Relaxed structures: Pnma PtSi(100) on P63mc AlN(0001)A

3 cells of PtSi(100) on 8 of AlN(0001)A, with [001] along [11-20]; the film is strained by +4.6% and −0.7% in the plane and −1.8% along its normal. The learned potential PET-MAD placed the film on the substrate, for up to three pairs of terminations. DFT then relaxed up to 6 Å on each side of the interface, with the rest of the substrate held and the rest of the film rigid, and the same atoms of each slab alone.

The interface (72 Al, 72 N, 30 Pt and 30 Si atoms), relaxed in r2SCAN+rVV10:
204
Lattice="6.2031 0 0 0 10.7442 0 0 0 50.4" pbc="T T F"
Al 4.652 2.683 7.416
Al 1.55 8.056 7.416
N 4.652 1.018 8.257
N 3.21 3.516 8.26
N 6.093 3.517 8.261
N 1.55 6.39 8.257
N 0.108 8.888 8.26
N 2.991 8.889 8.261
N 1.548 0.893 8.502
N 4.65 6.265 8.502
Al 1.549 4.474 8.659
Al 4.651 9.846 8.659
Al 0.085 1.739 9.018
Al 3.015 1.738 9.018
Al 4.651 4.575 9.018
Al 3.187 7.111 9.018
Al 6.117 7.11 9.018
Al 1.55 9.947 9.018
N 1.549 4.475 10.675
N 4.651 9.847 10.675
N 3.11 1.794 10.882
N 6.194 1.795 10.881
N 4.651 4.465 10.882
N 0.009 7.166 10.882
N 3.092 7.167 10.881
N 1.549 9.837 10.882
Al 1.55 0.893 11.435
Al 4.651 0.88 11.418
Al 0.01 3.589 11.417
Al 3.088 3.586 11.415
Al 1.55 6.252 11.418
Al 4.652 6.265 11.435
Al 3.112 8.961 11.417
Al 6.19 8.958 11.415
N 1.551 0.895 13.311
N 4.652 0.895 13.311
N 0 3.581 13.311
N 3.102 3.581 13.311
N 1.551 6.267 13.311
N 4.652 6.267 13.311
N 0 8.954 13.311
N 3.102 8.954 13.311
Al 0 1.791 13.9
Al 3.102 1.791 13.9
Al 1.551 4.477 13.9
Al 4.652 4.477 13.9
Al 0 7.163 13.9
Al 3.102 7.163 13.9
Al 1.551 9.849 13.9
Al 4.652 9.849 13.9
N 0 1.791 15.797
N 3.102 1.791 15.797
N 1.551 4.477 15.797
N 4.652 4.477 15.797
N 0 7.163 15.797
N 3.102 7.163 15.797
N 1.551 9.849 15.797
N 4.652 9.849 15.797
Al 1.551 0.895 16.386
Al 4.652 0.895 16.386
Al 0 3.581 16.386
Al 3.102 3.581 16.386
Al 1.551 6.267 16.386
Al 4.652 6.267 16.386
Al 0 8.954 16.386
Al 3.102 8.954 16.386
N 1.551 0.895 18.283
N 4.652 0.895 18.283
N 0 3.581 18.283
N 3.102 3.581 18.283
N 1.551 6.267 18.283
N 4.652 6.267 18.283
N 0 8.954 18.283
N 3.102 8.954 18.283
Al 0 1.791 18.872
Al 3.102 1.791 18.872
Al 1.551 4.477 18.872
Al 4.652 4.477 18.872
Al 0 7.163 18.872
Al 3.102 7.163 18.872
Al 1.551 9.849 18.872
Al 4.652 9.849 18.872
N 0 1.791 20.769
N 3.102 1.791 20.769
N 1.551 4.477 20.769
N 4.652 4.477 20.769
N 0 7.163 20.769
N 3.102 7.163 20.769
N 1.551 9.849 20.769
N 4.652 9.849 20.769
Al 1.551 0.895 21.358
Al 4.652 0.895 21.358
Al 0 3.581 21.358
Al 3.102 3.581 21.358
Al 1.551 6.267 21.358
Al 4.652 6.267 21.358
Al 0 8.954 21.358
Al 3.102 8.954 21.358
N 1.551 0.895 23.255
N 4.652 0.895 23.255
N 0 3.581 23.255
N 3.102 3.581 23.255
N 1.551 6.267 23.255
N 4.652 6.267 23.255
N 0 8.954 23.255
N 3.102 8.954 23.255
Al 1.552 4.473 23.825
Al 4.649 4.47 23.839
Al -0.001 7.168 23.827
Al 4.65 9.853 23.833
Al 0.004 1.784 23.858
Al 3.097 1.791 23.864
Al 3.104 7.166 23.851
Al 1.549 9.855 23.857
N 1.548 4.473 25.703
N 4.645 4.452 25.732
N 0.001 7.18 25.709
N 4.636 9.864 25.714
N 0.008 1.773 25.765
N 3.089 1.798 25.777
N 3.11 7.166 25.771
N 1.542 9.855 25.764
Al 4.645 0.896 26.34
Al 0.008 3.573 26.302
Al 3.08 3.595 26.349
Al 4.692 6.24 26.308
Al 1.527 6.257 26.272
Al 3.102 8.982 26.326
Al 6.174 8.967 26.314
Al 1.555 0.889 26.43
N 4.635 0.841 28.24
N 0.074 3.597 28.186
N 1.506 6.194 28.157
N 4.727 6.201 28.176
N 6.068 9.011 28.201
N 2.991 3.662 28.282
N 3.156 8.996 28.252
N 1.582 0.868 28.36
Al 3.176 7.116 28.641
Si 1.484 4.501 28.825
Si 4.629 9.886 28.869
Al 3.132 1.841 29.026
Al 6.179 1.8 28.992
Al 4.691 4.434 28.975
Al 6.178 7.202 28.978
Al 1.486 9.777 29.025
Si 2.41 6.534 30.81
Pt 4.779 2.912 31.113
Pt 1.133 4.623 31.179
Pt 1.008 8.356 31.173
Pt 4.78 10.089 31.218
Pt 0.894 1.175 31.287
Pt 4.744 6.575 31.277
Si 3.303 1.134 31.8
Si 3.433 4.574 32.102
Si 3.324 8.512 32.059
Si 0.331 2.872 32.854
Si 0.308 6.475 32.909
Si 0.369 10.088 32.859
Pt 1.819 1.088 33.912
Pt 4.236 2.851 33.926
Pt 1.715 4.632 33.921
Pt 1.744 8.285 33.934
Pt 4.186 6.365 33.994
Pt 4.251 9.994 33.977
Si 5.617 1.071 34.886
Si 5.567 4.638 34.924
Si 5.568 8.203 34.911
Si 2.47 2.869 35.65
Si 2.47 6.45 35.65
Si 2.47 10.032 35.65
Pt 1.082 1.091 36.641
Pt 1.082 4.672 36.641
Pt 1.082 8.254 36.641
Pt 4.828 2.876 36.685
Pt 4.828 6.457 36.685
Pt 4.828 10.038 36.685
Si 3.442 1.093 37.672
Si 3.442 4.674 37.672
Si 3.442 8.255 37.672
Si 0.293 2.88 38.464
Si 0.293 6.462 38.464
Si 0.293 10.043 38.464
Pt 1.693 1.093 39.341
Pt 1.693 4.675 39.341
Pt 1.693 8.256 39.341
Pt 4.153 2.886 39.421
Pt 4.153 6.468 39.421
Pt 4.153 10.049 39.421
Si 5.554 1.093 40.546
Si 5.554 4.675 40.546
Si 5.554 8.256 40.546
Si 2.488 2.876 41.253
Si 2.488 6.458 41.253
Si 2.488 10.039 41.253
Pt 1.206 1.085 42.118
Pt 1.206 4.667 42.118
Pt 1.206 8.248 42.118
Pt 4.785 2.877 42.221
Pt 4.785 6.458 42.221
Pt 4.785 10.04 42.221
Si 3.445 1.088 43.056
Si 3.445 4.669 43.056
Si 3.445 8.251 43.056

The strained slab of Pnma PtSi(100) alone (30 Pt and 30 Si atoms), relaxed in r2SCAN+rVV10:
60
Lattice="6.2031 0 0 0 10.7442 0 0 0 25.92" pbc="T T F"
Si 2.461 2.87 6.529
Si 2.461 6.452 6.529
Si 2.461 10.033 6.529
Pt 1.116 1.08 7.371
Pt 1.116 4.661 7.371
Pt 1.116 8.242 7.371
Pt 4.659 2.87 7.531
Pt 4.659 6.452 7.531
Pt 4.659 10.033 7.531
Si 3.397 1.079 8.371
Si 3.397 4.661 8.371
Si 3.397 8.242 8.371
Si 0.356 2.87 9.059
Si 0.356 6.451 9.059
Si 0.356 10.033 9.059
Pt 1.777 1.078 10.196
Pt 1.777 4.659 10.196
Pt 1.777 8.241 10.196
Pt 4.2 2.871 10.301
Pt 4.2 6.452 10.301
Pt 4.2 10.034 10.301
Si 5.604 1.082 11.147
Si 5.604 4.663 11.147
Si 5.604 8.244 11.147
Si 2.442 2.868 11.946
Si 2.442 6.449 11.946
Si 2.442 10.03 11.946
Pt 1.053 1.09 12.937
Pt 1.053 4.671 12.937
Pt 1.053 8.252 12.937
Pt 4.8 2.874 12.981
Pt 4.8 6.456 12.981
Pt 4.8 10.037 12.981
Si 3.414 1.091 13.968
Si 3.414 4.673 13.968
Si 3.414 8.254 13.968
Si 0.264 2.879 14.76
Si 0.264 6.46 14.76
Si 0.264 10.041 14.76
Pt 1.664 1.092 15.637
Pt 1.664 4.673 15.637
Pt 1.664 8.255 15.637
Pt 4.125 2.885 15.717
Pt 4.125 6.467 15.717
Pt 4.125 10.048 15.717
Si 5.526 1.092 16.842
Si 5.526 4.674 16.842
Si 5.526 8.255 16.842
Si 2.46 2.875 17.548
Si 2.46 6.456 17.548
Si 2.46 10.038 17.548
Pt 1.178 1.084 18.414
Pt 1.178 4.666 18.414
Pt 1.178 8.247 18.414
Pt 4.757 2.875 18.517
Pt 4.757 6.457 18.517
Pt 4.757 10.038 18.517
Si 3.417 1.086 19.352
Si 3.417 4.668 19.352
Si 3.417 8.249 19.352
